Relaxed structures from a DFT study of AlCl3 adsorbed on bare Ru(10-10)

They can include metastable forms and reference structures, such as a clean host or a free molecule. Learned potentials proposed many of the starting structures, and made any amorphous part.

A slab (AlCl3Ru64), relaxed in r2SCAN+rVV10 with the first 32 atoms held:
68
Lattice="10.788 0 0 -5.394 8.5036 0 0 0 29" pbc="T T F"
Ru 0 1.063 5
Ru 2.697 1.063 5
Ru 5.394 1.063 5
Ru 8.091 1.063 5
Ru -2.697 5.315 5
Ru 0 5.315 5
Ru 2.697 5.315 5
Ru 5.394 5.315 5
Ru -1.349 3.189 5.779
Ru 1.349 3.189 5.779
Ru 4.045 3.189 5.779
Ru 6.743 3.189 5.779
Ru -4.045 7.441 5.779
Ru -1.349 7.441 5.779
Ru 1.349 7.441 5.779
Ru 4.045 7.441 5.779
Ru 1.349 1.063 7.336
Ru 4.045 1.063 7.336
Ru 6.743 1.063 7.336
Ru 9.44 1.063 7.336
Ru -1.349 5.315 7.336
Ru 1.349 5.315 7.336
Ru 4.045 5.315 7.336
Ru 6.743 5.315 7.336
Ru 0 3.189 8.114
Ru 2.697 3.189 8.114
Ru 5.394 3.189 8.114
Ru 8.091 3.189 8.114
Ru -2.697 7.441 8.114
Ru 0 7.441 8.114
Ru 2.697 7.441 8.114
Ru 5.394 7.441 8.114
Ru -0.001 1.064 9.707
Ru 2.698 1.064 9.707
Ru 5.392 1.063 9.709
Ru 8.093 1.063 9.709
Ru -2.688 5.312 9.684
Ru -0.005 5.314 9.714
Ru 2.702 5.314 9.714
Ru 5.384 5.312 9.684
Ru -1.352 3.189 10.482
Ru 1.348 3.191 10.491
Ru 4.049 3.189 10.482
Ru 6.742 3.188 10.492
Ru -4.046 7.442 10.484
Ru -1.351 7.445 10.484
Ru 1.348 7.449 10.481
Ru 4.047 7.445 10.484
Ru 6.743 5.31 11.939
Ru 1.348 1.064 12.015
Ru 4.033 1.054 12.019
Ru 6.742 1.09 12.019
Ru 9.452 1.054 12.019
Ru -1.334 5.326 11.998
Ru 1.349 5.323 12.016
Ru 4.031 5.326 11.998
Ru 0.014 3.192 12.683
Ru 2.682 3.192 12.683
Ru -2.703 7.434 12.723
Ru 0.021 7.449 12.695
Ru 2.676 7.45 12.695
Ru 5.4 7.434 12.723
Ru 5.352 3.166 12.76
Ru 8.132 3.165 12.761
Al 6.741 4.994 14.334
Cl -4.046 7.143 15.024
Cl -2.351 3.818 15.175
Cl 5.038 3.828 15.172

A slab (AlCl3Ru64), relaxed in r2SCAN+rVV10 with the first 32 atoms held:
68
Lattice="10.788 0 0 -5.394 8.5036 0 0 0 29" pbc="T T F"
Ru 0 1.063 5
Ru 2.697 1.063 5
Ru 5.394 1.063 5
Ru 8.091 1.063 5
Ru -2.697 5.315 5
Ru 0 5.315 5
Ru 2.697 5.315 5
Ru 5.394 5.315 5
Ru -1.349 3.189 5.779
Ru 1.349 3.189 5.779
Ru 4.045 3.189 5.779
Ru 6.743 3.189 5.779
Ru -4.045 7.441 5.779
Ru -1.349 7.441 5.779
Ru 1.349 7.441 5.779
Ru 4.045 7.441 5.779
Ru 1.349 1.063 7.336
Ru 4.045 1.063 7.336
Ru 6.743 1.063 7.336
Ru 9.44 1.063 7.336
Ru -1.349 5.315 7.336
Ru 1.349 5.315 7.336
Ru 4.045 5.315 7.336
Ru 6.743 5.315 7.336
Ru 0 3.189 8.114
Ru 2.697 3.189 8.114
Ru 5.394 3.189 8.114
Ru 8.091 3.189 8.114
Ru -2.697 7.441 8.114
Ru 0 7.441 8.114
Ru 2.697 7.441 8.114
Ru 5.394 7.441 8.114
Ru 0.001 1.064 9.709
Ru 2.703 1.066 9.706
Ru 5.395 1.062 9.709
Ru 8.097 1.061 9.706
Ru -2.694 5.315 9.693
Ru -0.002 5.315 9.705
Ru 2.699 5.315 9.693
Ru 5.392 5.315 9.709
Ru -1.354 3.187 10.488
Ru 1.356 3.181 10.481
Ru 4.051 3.188 10.474
Ru 6.745 3.192 10.48
Ru -4.043 7.437 10.48
Ru -1.354 7.443 10.488
Ru 1.356 7.448 10.481
Ru 4.051 7.441 10.474
Ru 1.357 1.04 12.007
Ru 4.045 1.071 12.014
Ru 6.75 1.087 12.007
Ru 9.439 1.056 12.014
Ru -1.394 5.315 11.997
Ru 1.367 5.315 11.958
Ru 4.04 5.315 12.007
Ru 6.737 5.315 12.019
Ru 0.014 3.187 12.718
Ru 2.686 3.2 12.73
Ru 5.411 3.189 12.693
Ru 8.071 3.182 12.707
Ru -2.717 7.448 12.707
Ru 0.015 7.443 12.717
Ru 2.686 7.43 12.73
Ru 5.411 7.441 12.693
Al -0.128 5.315 14.281
Cl 1.377 3.392 14.826
Cl 1.379 7.239 14.826
Cl -1.269 5.318 16.058

A slab (AlCl3Ru64), relaxed in r2SCAN+rVV10 with the first 32 atoms held:
68
Lattice="10.788 0 0 -5.394 8.5036 0 0 0 29" pbc="T T F"
Ru 0 1.063 5
Ru 2.697 1.063 5
Ru 5.394 1.063 5
Ru 8.091 1.063 5
Ru -2.697 5.315 5
Ru 0 5.315 5
Ru 2.697 5.315 5
Ru 5.394 5.315 5
Ru -1.349 3.189 5.779
Ru 1.349 3.189 5.779
Ru 4.045 3.189 5.779
Ru 6.743 3.189 5.779
Ru -4.045 7.441 5.779
Ru -1.349 7.441 5.779
Ru 1.349 7.441 5.779
Ru 4.045 7.441 5.779
Ru 1.349 1.063 7.336
Ru 4.045 1.063 7.336
Ru 6.743 1.063 7.336
Ru 9.44 1.063 7.336
Ru -1.349 5.315 7.336
Ru 1.349 5.315 7.336
Ru 4.045 5.315 7.336
Ru 6.743 5.315 7.336
Ru 0 3.189 8.114
Ru 2.697 3.189 8.114
Ru 5.394 3.189 8.114
Ru 8.091 3.189 8.114
Ru -2.697 7.441 8.114
Ru 0 7.441 8.114
Ru 2.697 7.441 8.114
Ru 5.394 7.441 8.114
Ru 0.001 1.06 9.701
Ru 2.695 1.057 9.703
Ru 5.395 1.067 9.701
Ru 8.089 1.069 9.703
Ru -2.696 5.315 9.72
Ru -0.004 5.315 9.674
Ru 2.707 5.315 9.721
Ru 5.391 5.315 9.695
Ru -1.34 3.184 10.476
Ru 1.345 3.183 10.485
Ru 4.04 3.185 10.482
Ru 6.739 3.192 10.485
Ru -4.049 7.438 10.485
Ru -1.34 7.446 10.476
Ru 1.345 7.447 10.485
Ru 4.039 7.445 10.482
Ru 1.339 1.048 12.014
Ru 4.059 1.075 12.013
Ru 6.733 1.078 12.014
Ru 9.453 1.052 12.013
Ru -1.37 5.315 12.011
Ru 1.264 5.315 11.984
Ru 4.006 5.315 11.979
Ru 6.76 5.315 11.997
Ru -0.024 3.165 12.697
Ru 2.687 3.159 12.724
Ru 5.41 3.173 12.747
Ru 8.126 3.15 12.688
Ru -2.662 7.48 12.688
Ru -0.024 7.465 12.696
Ru 2.687 7.471 12.724
Ru 5.41 7.457 12.747
Al 2.35 5.316 14.163
Cl 5.789 5.316 14.229
Cl 2.602 3.464 15.312
Cl 2.601 7.167 15.312

A slab (Ru64), relaxed in r2SCAN+rVV10 with the first 32 atoms held:
64
Lattice="10.788 0 0 -5.394 8.5036 0 0 0 25" pbc="T T F"
Ru 0 1.063 5
Ru 2.697 1.063 5
Ru 5.394 1.063 5
Ru 8.091 1.063 5
Ru -2.697 5.315 5
Ru 0 5.315 5
Ru 2.697 5.315 5
Ru 5.394 5.315 5
Ru -1.349 3.189 5.779
Ru 1.349 3.189 5.779
Ru 4.045 3.189 5.779
Ru 6.743 3.189 5.779
Ru -4.045 7.441 5.779
Ru -1.349 7.441 5.779
Ru 1.349 7.441 5.779
Ru 4.045 7.441 5.779
Ru 1.349 1.063 7.336
Ru 4.045 1.063 7.336
Ru 6.743 1.063 7.336
Ru 9.44 1.063 7.336
Ru -1.349 5.315 7.336
Ru 1.349 5.315 7.336
Ru 4.045 5.315 7.336
Ru 6.743 5.315 7.336
Ru 0 3.189 8.114
Ru 2.697 3.189 8.114
Ru 5.394 3.189 8.114
Ru 8.091 3.189 8.114
Ru -2.697 7.441 8.114
Ru 0 7.441 8.114
Ru 2.697 7.441 8.114
Ru 5.394 7.441 8.114
Ru 0 1.063 9.703
Ru 2.697 1.063 9.703
Ru 5.394 1.063 9.703
Ru 8.091 1.063 9.703
Ru -2.697 5.315 9.703
Ru 0 5.315 9.703
Ru 2.697 5.315 9.703
Ru 5.394 5.315 9.703
Ru -1.349 3.189 10.472
Ru 1.348 3.189 10.472
Ru 4.045 3.189 10.472
Ru 6.742 3.189 10.473
Ru -4.046 7.441 10.472
Ru -1.349 7.441 10.472
Ru 1.348 7.441 10.472
Ru 4.045 7.441 10.472
Ru 1.348 1.063 12.018
Ru 4.045 1.063 12.018
Ru 6.742 1.064 12.018
Ru 9.44 1.063 12.018
Ru -1.349 5.315 12.018
Ru 1.349 5.315 12.018
Ru 4.045 5.315 12.018
Ru 6.743 5.315 12.018
Ru 0 3.189 12.688
Ru 2.697 3.189 12.688
Ru 5.394 3.189 12.688
Ru 8.091 3.189 12.688
Ru -2.697 7.441 12.688
Ru 0 7.441 12.688
Ru 2.697 7.441 12.688
Ru 5.394 7.441 12.688

A slab (AlCl3Ru64), relaxed in rev-vdW-DF2 with the first 32 atoms held:
68
Lattice="10.8452 0 0 -5.4226 8.5487 0 0 0 29.1537" pbc="T T F"
Ru 0 1.069 5.027
Ru 2.711 1.069 5.027
Ru 5.423 1.069 5.027
Ru 8.134 1.069 5.027
Ru -2.711 5.343 5.027
Ru 0 5.343 5.027
Ru 2.711 5.343 5.027
Ru 5.423 5.343 5.027
Ru -1.356 3.206 5.81
Ru 1.356 3.206 5.81
Ru 4.066 3.206 5.81
Ru 6.779 3.206 5.81
Ru -4.066 7.48 5.81
Ru -1.356 7.48 5.81
Ru 1.356 7.48 5.81
Ru 4.066 7.48 5.81
Ru 1.356 1.069 7.375
Ru 4.066 1.069 7.375
Ru 6.779 1.069 7.375
Ru 9.49 1.069 7.375
Ru -1.356 5.343 7.375
Ru 1.356 5.343 7.375
Ru 4.066 5.343 7.375
Ru 6.779 5.343 7.375
Ru 0 3.206 8.157
Ru 2.711 3.206 8.157
Ru 5.423 3.206 8.157
Ru 8.134 3.206 8.157
Ru -2.711 7.48 8.157
Ru 0 7.48 8.157
Ru 2.711 7.48 8.157
Ru 5.423 7.48 8.157
Ru -2.703 5.34 9.732
Ru 5.414 5.34 9.731
Ru -0.001 1.069 9.753
Ru 2.712 1.069 9.753
Ru 5.421 1.069 9.755
Ru 8.135 1.069 9.755
Ru -0.005 5.343 9.758
Ru 2.716 5.343 9.758
Ru -1.36 3.206 10.532
Ru 1.356 3.208 10.539
Ru 4.072 3.206 10.532
Ru 6.778 3.204 10.546
Ru -4.067 7.481 10.535
Ru -1.359 7.484 10.535
Ru 1.356 7.487 10.53
Ru 4.071 7.484 10.535
Ru 6.778 5.337 11.999
Ru 1.356 1.069 12.071
Ru 4.056 1.061 12.076
Ru 6.778 1.092 12.078
Ru 9.501 1.061 12.076
Ru -1.341 5.354 12.057
Ru 1.356 5.351 12.074
Ru 4.052 5.354 12.057
Ru 0.017 3.208 12.748
Ru 2.694 3.208 12.748
Ru 5.381 3.183 12.824
Ru 8.176 3.183 12.824
Ru -2.715 7.473 12.789
Ru 0.021 7.488 12.761
Ru 2.69 7.488 12.761
Ru 5.426 7.473 12.789
Al 6.779 5.033 14.403
Cl -4.066 7.204 15.087
Cl -2.364 3.841 15.245
Cl 5.074 3.842 15.243

A slab (AlCl3Ru64), relaxed in vdW-DF2 with the first 32 atoms held:
68
Lattice="11.1785 0 0 -5.5893 8.8114 0 0 0 30.0498" pbc="T T F"
Ru 0 1.101 5.181
Ru 2.795 1.101 5.181
Ru 5.589 1.101 5.181
Ru 8.384 1.101 5.181
Ru -2.795 5.507 5.181
Ru 0 5.507 5.181
Ru 2.795 5.507 5.181
Ru 5.589 5.507 5.181
Ru -1.398 3.304 5.988
Ru 1.398 3.304 5.988
Ru 4.191 3.304 5.988
Ru 6.987 3.304 5.988
Ru -4.191 7.71 5.988
Ru -1.398 7.71 5.988
Ru 1.398 7.71 5.988
Ru 4.191 7.71 5.988
Ru 1.398 1.101 7.602
Ru 4.191 1.101 7.602
Ru 6.987 1.101 7.602
Ru 9.782 1.101 7.602
Ru -1.398 5.507 7.602
Ru 1.398 5.507 7.602
Ru 4.191 5.507 7.602
Ru 6.987 5.507 7.602
Ru 0 3.304 8.408
Ru 2.795 3.304 8.408
Ru 5.589 3.304 8.408
Ru 8.384 3.304 8.408
Ru -2.795 7.71 8.408
Ru 0 7.71 8.408
Ru 2.795 7.71 8.408
Ru 5.589 7.71 8.408
Ru -2.791 5.5 10.037
Ru 5.585 5.504 10.039
Ru -0.001 1.1 10.054
Ru 2.791 1.104 10.051
Ru 5.592 1.102 10.052
Ru 8.384 1.107 10.057
Ru -0.003 5.504 10.057
Ru 2.802 5.509 10.059
Ru -1.405 7.711 10.846
Ru 1.405 7.717 10.847
Ru -1.403 3.305 10.857
Ru 1.397 3.305 10.862
Ru 4.198 3.303 10.851
Ru 6.988 3.312 10.884
Ru -4.199 7.7 10.861
Ru 4.196 7.716 10.856
Ru 4.176 1.089 12.443
Ru -1.38 5.513 12.435
Ru 4.171 5.524 12.426
Ru 6.988 5.511 12.433
Ru 1.398 1.088 12.451
Ru 6.986 1.121 12.454
Ru 9.785 1.098 12.456
Ru 1.395 5.518 12.452
Ru 0.02 3.296 13.138
Ru 2.77 3.316 13.128
Ru -2.763 7.72 13.147
Ru 0.009 7.712 13.142
Ru 5.542 3.262 13.192
Ru 8.432 3.297 13.232
Ru 2.769 7.726 13.151
Ru 5.582 7.712 13.21
Al 6.709 5.123 14.922
Cl 5.11 3.702 15.725
Cl 8.539 4.113 15.77
Cl 6.218 7.142 15.791

A slab (Ru64), relaxed in rev-vdW-DF2 with the first 32 atoms held:
64
Lattice="10.8452 0 0 -5.4226 8.5487 0 0 0 29.1537" pbc="T T F"
Ru 0 1.069 5.027
Ru 2.711 1.069 5.027
Ru 5.423 1.069 5.027
Ru 8.134 1.069 5.027
Ru -2.711 5.343 5.027
Ru 0 5.343 5.027
Ru 2.711 5.343 5.027
Ru 5.423 5.343 5.027
Ru -1.356 3.206 5.81
Ru 1.356 3.206 5.81
Ru 4.066 3.206 5.81
Ru 6.779 3.206 5.81
Ru -4.066 7.48 5.81
Ru -1.356 7.48 5.81
Ru 1.356 7.48 5.81
Ru 4.066 7.48 5.81
Ru 1.356 1.069 7.375
Ru 4.066 1.069 7.375
Ru 6.779 1.069 7.375
Ru 9.49 1.069 7.375
Ru -1.356 5.343 7.375
Ru 1.356 5.343 7.375
Ru 4.066 5.343 7.375
Ru 6.779 5.343 7.375
Ru 0 3.206 8.157
Ru 2.711 3.206 8.157
Ru 5.423 3.206 8.157
Ru 8.134 3.206 8.157
Ru -2.711 7.48 8.157
Ru 0 7.48 8.157
Ru 2.711 7.48 8.157
Ru 5.423 7.48 8.157
Ru 0 1.069 9.749
Ru 2.711 1.069 9.749
Ru 5.423 1.069 9.749
Ru 8.134 1.069 9.749
Ru -2.711 5.343 9.749
Ru 0 5.343 9.749
Ru 2.711 5.343 9.749
Ru 5.423 5.343 9.749
Ru -1.355 3.206 10.522
Ru 1.356 3.206 10.522
Ru 4.067 3.206 10.522
Ru 6.779 3.206 10.522
Ru -4.066 7.48 10.523
Ru -1.356 7.48 10.522
Ru 1.355 7.48 10.522
Ru 4.066 7.48 10.522
Ru 1.355 1.069 12.076
Ru 4.066 1.069 12.076
Ru 6.778 1.069 12.076
Ru 9.489 1.069 12.076
Ru -1.356 5.343 12.076
Ru 1.355 5.343 12.076
Ru 4.066 5.343 12.076
Ru 6.778 5.342 12.076
Ru 0 3.206 12.752
Ru 2.711 3.206 12.752
Ru 5.423 3.206 12.752
Ru 8.134 3.206 12.752
Ru -2.711 7.48 12.752
Ru 0 7.48 12.752
Ru 2.711 7.48 12.752
Ru 5.423 7.48 12.752

A slab (Ru64), relaxed in vdW-DF2 with the first 32 atoms held:
64
Lattice="11.1785 0 0 -5.5893 8.8114 0 0 0 30.0498" pbc="T T F"
Ru 0 1.101 5.181
Ru 2.795 1.101 5.181
Ru 5.589 1.101 5.181
Ru 8.384 1.101 5.181
Ru -2.795 5.507 5.181
Ru 0 5.507 5.181
Ru 2.795 5.507 5.181
Ru 5.589 5.507 5.181
Ru -1.398 3.304 5.988
Ru 1.398 3.304 5.988
Ru 4.191 3.304 5.988
Ru 6.987 3.304 5.988
Ru -4.191 7.71 5.988
Ru -1.398 7.71 5.988
Ru 1.398 7.71 5.988
Ru 4.191 7.71 5.988
Ru 1.398 1.101 7.602
Ru 4.191 1.101 7.602
Ru 6.987 1.101 7.602
Ru 9.782 1.101 7.602
Ru -1.398 5.507 7.602
Ru 1.398 5.507 7.602
Ru 4.191 5.507 7.602
Ru 6.987 5.507 7.602
Ru 0 3.304 8.408
Ru 2.795 3.304 8.408
Ru 5.589 3.304 8.408
Ru 8.384 3.304 8.408
Ru -2.795 7.71 8.408
Ru 0 7.71 8.408
Ru 2.795 7.71 8.408
Ru 5.589 7.71 8.408
Ru 0 1.101 10.05
Ru 2.795 1.101 10.05
Ru 5.589 1.101 10.05
Ru 8.384 1.101 10.05
Ru -2.795 5.507 10.05
Ru 0 5.507 10.05
Ru 2.795 5.507 10.05
Ru 5.589 5.507 10.05
Ru -1.397 3.304 10.845
Ru 1.398 3.304 10.845
Ru 4.192 3.304 10.845
Ru 6.987 3.304 10.845
Ru -4.191 7.71 10.846
Ru -1.398 7.71 10.845
Ru 1.397 7.71 10.845
Ru 4.191 7.71 10.845
Ru 1.397 1.101 12.458
Ru 4.191 1.101 12.458
Ru 6.986 1.101 12.458
Ru 9.781 1.101 12.458
Ru -1.398 5.507 12.458
Ru 1.397 5.507 12.458
Ru 4.191 5.507 12.458
Ru 6.986 5.506 12.458
Ru 0 3.304 13.145
Ru 2.795 3.304 13.145
Ru 5.589 3.304 13.145
Ru 8.384 3.304 13.145
Ru -2.795 7.71 13.145
Ru 0 7.71 13.145
Ru 2.795 7.71 13.145
Ru 5.589 7.71 13.145
